Relaxed structures from a DFT study of cyclo[C(CH2CH3)(SiCl2)CHCHCHCH] adsorbed on Si-terminated IrSi(011) (axes b < a < c)

They can include metastable forms and reference structures, such as a clean host or a free molecule. Learned potentials proposed many of the starting structures, and made any amorphous part.

A slab (C7Cl2H9Ir48Si49), relaxed in rev-vdW-DF2 with the first 48 atoms held:
115
Lattice="13.176 0 0 -5.5698 11.9409 0 0 0 27.5" pbc="T T F"
Si 6.923 2.416 6
Si -0.296 2.818 6
Si 2.237 5.401 6
Si 8.194 5.803 6
Si -2.449 8.386 6
Si 3.507 8.788 6
Si 6.04 11.371 6
Si -1.179 11.774 6
Ir 0.398 0.6 6.788
Ir 4.62 2.107 6.788
Ir 8.888 3.585 6.788
Ir -0.066 5.092 6.788
Ir 4.201 6.571 6.788
Ir 8.423 8.078 6.788
Ir -0.485 9.556 6.788
Ir 3.737 11.063 6.788
Ir 6.696 0.194 7.05
Ir 10.963 1.672 7.05
Ir 2.009 3.179 7.05
Ir 6.277 4.657 7.05
Ir -2.677 6.164 7.05
Ir 1.59 7.643 7.05
Ir 5.812 9.15 7.05
Ir -3.096 10.628 7.05
Si 2.703 0.961 7.837
Si 8.66 1.364 7.837
Si 11.193 3.947 7.837
Si 3.973 4.349 7.837
Si 6.506 6.932 7.837
Si -0.713 7.334 7.837
Si 1.82 9.917 7.837
Si 7.777 10.319 7.837
Si 12.434 0.724 8.916
Si 5.215 1.126 8.916
Si 7.747 3.709 8.916
Si 0.528 4.111 8.916
Si 3.061 6.694 8.916
Si 9.018 7.096 8.916
Si -1.625 9.68 8.916
Si 4.331 10.082 8.916
Ir 10.131 0.415 9.704
Ir 1.222 1.894 9.704
Ir 5.444 3.401 9.704
Ir 9.712 4.879 9.704
Ir 0.758 6.386 9.704
Ir 5.025 7.864 9.704
Ir -3.929 9.371 9.704
Ir 0.339 10.849 9.704
Ir 7.526 1.5 9.915
Ir -1.368 2.992 9.937
Ir 2.831 4.488 9.896
Ir 7.113 5.959 9.904
Ir 2.424 8.941 9.905
Ir 6.641 10.455 9.915
Ir -2.26 11.927 9.896
Ir -1.851 7.469 9.953
Si 3.529 2.26 10.719
Si 9.502 2.651 10.749
Si -1.151 5.269 10.73
Si 4.806 5.639 10.711
Si 7.316 8.23 10.744
Si 0.151 8.61 10.738
Si 2.626 11.223 10.745
Si -4.557 11.604 10.722
Si -3.265 8.452 11.842
Si 0.078 2.082 11.856
Si 6.136 2.463 11.88
Si 8.604 5.082 11.883
Si 1.364 5.465 11.898
Si 3.876 8.093 11.873
Si -0.772 11.083 11.88
Si 5.224 11.421 11.881
Ir 2.155 3.223 12.5
Ir 6.268 4.823 12.524
Ir -3.094 10.797 12.54
Ir 6.844 0.262 12.604
Ir 10.931 1.797 12.555
Ir 1.576 7.786 12.588
Ir 5.945 9.205 12.582
Ir -2.591 6.263 12.675
Ir 4.194 1.321 12.795
Ir 8.363 2.871 12.794
Ir -0.541 4.214 12.775
Ir 3.64 5.829 12.764
Ir 7.973 7.301 12.833
Ir -1.028 8.827 12.752
Ir 3.295 10.27 12.799
Ir 7.471 11.813 12.787
Si 9.09 0.615 13.434
Si 1.856 1.031 13.393
Si 4.397 3.612 13.379
Si 5.609 6.995 13.383
Si 8.192 9.595 13.393
Si 0.954 9.97 13.412
Si -0.31 6.623 13.599
Si 10.327 3.989 13.658
Si -3.018 6.679 14.949
H 1.227 4.271 14.982
C 0.159 4.498 14.996
H -0.64 2.446 15.108
C -0.833 3.52 15.102
C -0.364 5.867 15.376
C 11.016 4.127 15.475
Cl -2.707 8.645 15.684
Cl 8.255 6.183 15.751
C -1.811 5.585 15.921
H 0.263 6.396 16.11
H 10.437 3.564 16.221
C -1.874 5.748 17.45
H -1.634 6.796 17.697
H 10.261 5.584 17.776
H -1.184 3.755 18.047
H 0.111 4.969 17.966
C -0.946 4.813 18.231
H -1.045 4.991 19.311

A slab (C7Cl2H9Ir48Si49), relaxed in rev-vdW-DF2 with the first 48 atoms held:
115
Lattice="13.176 0 0 -5.5698 11.9409 0 0 0 27.5" pbc="T T F"
Si 6.923 2.416 6
Si -0.296 2.818 6
Si 2.237 5.401 6
Si 8.194 5.803 6
Si -2.449 8.386 6
Si 3.507 8.788 6
Si 6.04 11.371 6
Si -1.179 11.774 6
Ir 0.398 0.6 6.788
Ir 4.62 2.107 6.788
Ir 8.888 3.585 6.788
Ir -0.066 5.092 6.788
Ir 4.201 6.571 6.788
Ir 8.423 8.078 6.788
Ir -0.485 9.556 6.788
Ir 3.737 11.063 6.788
Ir 6.696 0.194 7.05
Ir 10.963 1.672 7.05
Ir 2.009 3.179 7.05
Ir 6.277 4.657 7.05
Ir -2.677 6.164 7.05
Ir 1.59 7.643 7.05
Ir 5.812 9.15 7.05
Ir -3.096 10.628 7.05
Si 2.703 0.961 7.837
Si 8.66 1.364 7.837
Si 11.193 3.947 7.837
Si 3.973 4.349 7.837
Si 6.506 6.932 7.837
Si -0.713 7.334 7.837
Si 1.82 9.917 7.837
Si 7.777 10.319 7.837
Si 12.434 0.724 8.916
Si 5.215 1.126 8.916
Si 7.747 3.709 8.916
Si 0.528 4.111 8.916
Si 3.061 6.694 8.916
Si 9.018 7.096 8.916
Si -1.625 9.68 8.916
Si 4.331 10.082 8.916
Ir 10.131 0.415 9.704
Ir 1.222 1.894 9.704
Ir 5.444 3.401 9.704
Ir 9.712 4.879 9.704
Ir 0.758 6.386 9.704
Ir 5.025 7.864 9.704
Ir -3.929 9.371 9.704
Ir 0.339 10.849 9.704
Ir 7.515 1.496 9.908
Ir -1.379 2.972 9.905
Ir 2.828 4.468 9.901
Ir -1.858 7.466 9.907
Ir 2.428 8.944 9.901
Ir 6.631 10.466 9.942
Ir -2.252 11.932 9.894
Ir 7.135 5.991 10.019
Si 3.511 2.265 10.745
Si 9.501 2.635 10.716
Si -1.176 5.246 10.734
Si 4.818 5.625 10.685
Si 7.287 8.297 10.747
Si 0.122 8.621 10.707
Si 2.622 11.219 10.734
Si -4.53 11.606 10.689
Si 0.095 2.107 11.879
Si 6.102 2.46 11.896
Si 8.596 5.025 11.854
Si 1.407 5.407 11.858
Si 3.913 8.065 11.871
Si -3.316 8.399 11.914
Si -0.783 11.057 11.87
Si 5.209 11.392 11.866
Ir 10.963 1.789 12.547
Ir 1.587 7.76 12.508
Ir -3.092 10.761 12.5
Ir 6.83 0.237 12.582
Ir 2.137 3.206 12.588
Ir -2.539 6.192 12.565
Ir 6.318 4.735 12.743
Ir 3.642 5.764 12.678
Ir 7.92 7.136 12.736
Ir 5.941 9.207 12.657
Ir 7.454 11.773 12.69
Ir 4.172 1.297 12.788
Ir 8.381 2.803 12.784
Ir -0.504 4.283 12.8
Ir -1.033 8.797 12.76
Ir 3.28 10.239 12.792
Si 9.089 0.573 13.412
Si 1.821 0.976 13.402
Si 10.358 3.973 13.395
Si -0.289 6.577 13.389
Si 0.942 9.949 13.392
Si 4.351 3.57 13.506
Si 5.526 6.974 13.46
Si 8.222 9.605 13.478
C 8.072 7.408 14.928
C 6.196 8.9 14.897
Si 6.769 4.882 14.999
C 7.722 8.889 15.13
H 9.091 7.134 15.233
C 5.715 7.468 15.261
H 5.645 9.726 15.36
C 6.945 6.66 15.731
Cl 4.81 3.93 15.818
H 4.822 7.411 15.896
Cl 8.11 3.673 16.07
H 8.033 9.329 16.091
C 7.244 6.749 17.242
H 8.226 6.283 17.43
H 7.354 7.816 17.499
H 5.19 6.518 17.968
H 6.16 5.03 18.058
C 6.198 6.123 18.164
H 6.441 6.341 19.213

A slab (C7Cl2H9Ir48Si49), relaxed in rev-vdW-DF2 with the first 48 atoms held:
115
Lattice="13.176 0 0 -5.5698 11.9409 0 0 0 27.5" pbc="T T F"
Si 6.923 2.416 6
Si -0.296 2.818 6
Si 2.237 5.401 6
Si 8.194 5.803 6
Si -2.449 8.386 6
Si 3.507 8.788 6
Si 6.04 11.371 6
Si -1.179 11.774 6
Ir 0.398 0.6 6.788
Ir 4.62 2.107 6.788
Ir 8.888 3.585 6.788
Ir -0.066 5.092 6.788
Ir 4.201 6.571 6.788
Ir 8.423 8.078 6.788
Ir -0.485 9.556 6.788
Ir 3.737 11.063 6.788
Ir 6.696 0.194 7.05
Ir 10.963 1.672 7.05
Ir 2.009 3.179 7.05
Ir 6.277 4.657 7.05
Ir -2.677 6.164 7.05
Ir 1.59 7.643 7.05
Ir 5.812 9.15 7.05
Ir -3.096 10.628 7.05
Si 2.703 0.961 7.837
Si 8.66 1.364 7.837
Si 11.193 3.947 7.837
Si 3.973 4.349 7.837
Si 6.506 6.932 7.837
Si -0.713 7.334 7.837
Si 1.82 9.917 7.837
Si 7.777 10.319 7.837
Si 12.434 0.724 8.916
Si 5.215 1.126 8.916
Si 7.747 3.709 8.916
Si 0.528 4.111 8.916
Si 3.061 6.694 8.916
Si 9.018 7.096 8.916
Si -1.625 9.68 8.916
Si 4.331 10.082 8.916
Ir 10.131 0.415 9.704
Ir 1.222 1.894 9.704
Ir 5.444 3.401 9.704
Ir 9.712 4.879 9.704
Ir 0.758 6.386 9.704
Ir 5.025 7.864 9.704
Ir -3.929 9.371 9.704
Ir 0.339 10.849 9.704
Ir -1.379 2.97 9.906
Ir 2.838 4.485 9.914
Ir 7.113 5.956 9.894
Ir -1.847 7.471 9.915
Ir 2.435 8.962 9.936
Ir 6.635 10.459 9.896
Ir -2.259 11.93 9.904
Ir 7.522 1.498 9.956
Si 3.512 2.26 10.741
Si 9.524 2.638 10.742
Si -1.177 5.253 10.746
Si 4.815 5.635 10.72
Si 7.333 8.23 10.719
Si 0.129 8.622 10.749
Si 2.651 11.24 10.732
Si -4.566 11.609 10.713
Si 6.111 2.479 11.842
Si 0.074 2.123 11.874
Si 8.603 5.112 11.88
Si 1.422 5.451 11.882
Si 3.881 8.053 11.855
Si -3.235 8.435 11.88
Si -0.764 11.055 11.885
Si 5.168 11.437 11.897
Ir 6.279 4.829 12.532
Ir 5.959 9.194 12.499
Ir -3.102 10.794 12.527
Ir 10.951 1.816 12.593
Ir 2.142 3.235 12.581
Ir -2.528 6.233 12.605
Ir 1.559 7.768 12.554
Ir 6.785 0.294 12.693
Ir 4.17 1.331 12.825
Ir 8.347 2.856 12.755
Ir -0.507 4.301 12.8
Ir 3.669 5.843 12.787
Ir 7.998 7.291 12.795
Ir -1.008 8.843 12.794
Ir 3.264 10.186 12.775
Ir 7.445 11.8 12.766
Si 1.809 1.025 13.385
Si 4.389 3.623 13.386
Si 10.329 4.001 13.414
Si -0.283 6.587 13.434
Si 5.66 7.002 13.393
Si 8.202 9.582 13.378
Si 9.069 0.65 13.609
Si 0.953 9.965 13.655
Si 6.366 0.708 14.974
H 5.033 10.225 14.983
C 3.967 10.458 14.999
H 3.156 8.411 15.097
C 2.97 9.486 15.095
C 3.452 11.828 15.387
C 1.643 10.098 15.465
Cl 6.65 2.717 15.61
Cl 4.475 0.227 15.8
C 2.007 11.55 15.941
H 9.66 0.404 16.117
H 1.068 9.535 16.214
C 1.987 11.556 17.486
H 8.851 1.357 17.841
H 2.687 10.763 17.812
H 0.984 11.228 17.808
H 7.126 1.675 18.085
C 7.91 0.917 18.204
H 8.031 0.725 19.28

A slab (C7Cl2H9Ir48Si49), relaxed in rev-vdW-DF2 with the first 48 atoms held:
115
Lattice="13.176 0 0 -5.5698 11.9409 0 0 0 27.5" pbc="T T F"
Si 6.923 2.416 6
Si -0.296 2.818 6
Si 2.237 5.401 6
Si 8.194 5.803 6
Si -2.449 8.386 6
Si 3.507 8.788 6
Si 6.04 11.371 6
Si -1.179 11.774 6
Ir 0.398 0.6 6.788
Ir 4.62 2.107 6.788
Ir 8.888 3.585 6.788
Ir -0.066 5.092 6.788
Ir 4.201 6.571 6.788
Ir 8.423 8.078 6.788
Ir -0.485 9.556 6.788
Ir 3.737 11.063 6.788
Ir 6.696 0.194 7.05
Ir 10.963 1.672 7.05
Ir 2.009 3.179 7.05
Ir 6.277 4.657 7.05
Ir -2.677 6.164 7.05
Ir 1.59 7.643 7.05
Ir 5.812 9.15 7.05
Ir -3.096 10.628 7.05
Si 2.703 0.961 7.837
Si 8.66 1.364 7.837
Si 11.193 3.947 7.837
Si 3.973 4.349 7.837
Si 6.506 6.932 7.837
Si -0.713 7.334 7.837
Si 1.82 9.917 7.837
Si 7.777 10.319 7.837
Si 12.434 0.724 8.916
Si 5.215 1.126 8.916
Si 7.747 3.709 8.916
Si 0.528 4.111 8.916
Si 3.061 6.694 8.916
Si 9.018 7.096 8.916
Si -1.625 9.68 8.916
Si 4.331 10.082 8.916
Ir 10.131 0.415 9.704
Ir 1.222 1.894 9.704
Ir 5.444 3.401 9.704
Ir 9.712 4.879 9.704
Ir 0.758 6.386 9.704
Ir 5.025 7.864 9.704
Ir -3.929 9.371 9.704
Ir 0.339 10.849 9.704
Ir 7.516 1.498 9.909
Ir -1.378 2.969 9.902
Ir 2.831 4.476 9.904
Ir -1.858 7.464 9.891
Ir 2.43 8.945 9.906
Ir 6.629 10.464 9.947
Ir -2.249 11.934 9.892
Ir 7.13 5.987 10.029
Si 3.507 2.27 10.728
Si 9.515 2.632 10.698
Si -1.166 5.24 10.732
Si 4.812 5.63 10.705
Si 0.125 8.615 10.709
Si 2.621 11.218 10.739
Si -4.532 11.61 10.671
Si 7.285 8.292 10.758
Si 0.074 2.119 11.879
Si 6.102 2.455 11.879
Si 8.589 5.018 11.858
Si 1.405 5.411 11.879
Si 3.922 8.048 11.889
Si -3.31 8.405 11.902
Si -0.775 11.046 11.867
Si 5.198 11.391 11.871
Ir -2.536 6.202 12.511
Ir 1.587 7.753 12.523
Ir -3.091 10.768 12.475
Ir 6.825 0.224 12.586
Ir 10.943 1.792 12.552
Ir 2.121 3.209 12.579
Ir 8.352 2.774 12.726
Ir 3.662 5.771 12.724
Ir 5.942 9.194 12.671
Ir 7.444 11.779 12.665
Ir 4.158 1.283 12.767
Ir -0.537 4.276 12.817
Ir 6.336 4.735 12.824
Ir 7.946 7.153 12.757
Ir -1.035 8.792 12.758
Ir 3.285 10.231 12.793
Si 9.08 0.573 13.426
Si 1.809 0.972 13.385
Si 4.358 3.545 13.401
Si -0.308 6.569 13.397
Si 8.225 9.634 13.444
Si 0.94 9.942 13.392
Si 10.307 3.983 13.452
Si 5.556 6.965 13.527
C 6.236 8.911 14.919
Si 7.126 4.936 14.991
C 8.191 7.532 14.953
C 7.761 8.986 15.119
H 9.236 7.324 15.217
C 5.838 7.458 15.316
H 5.647 9.714 15.377
Cl 9.343 4.431 15.576
C 7.133 6.718 15.748
H 4.994 7.372 16.014
H 8.074 9.484 16.047
Cl 6.25 3.598 16.362
C 7.348 6.668 17.28
H 8.297 6.145 17.491
H 6.551 6.02 17.682
H 6.445 8.596 17.818
H 8.226 8.591 17.887
C 7.327 7.985 18.062
H 7.29 7.765 19.139
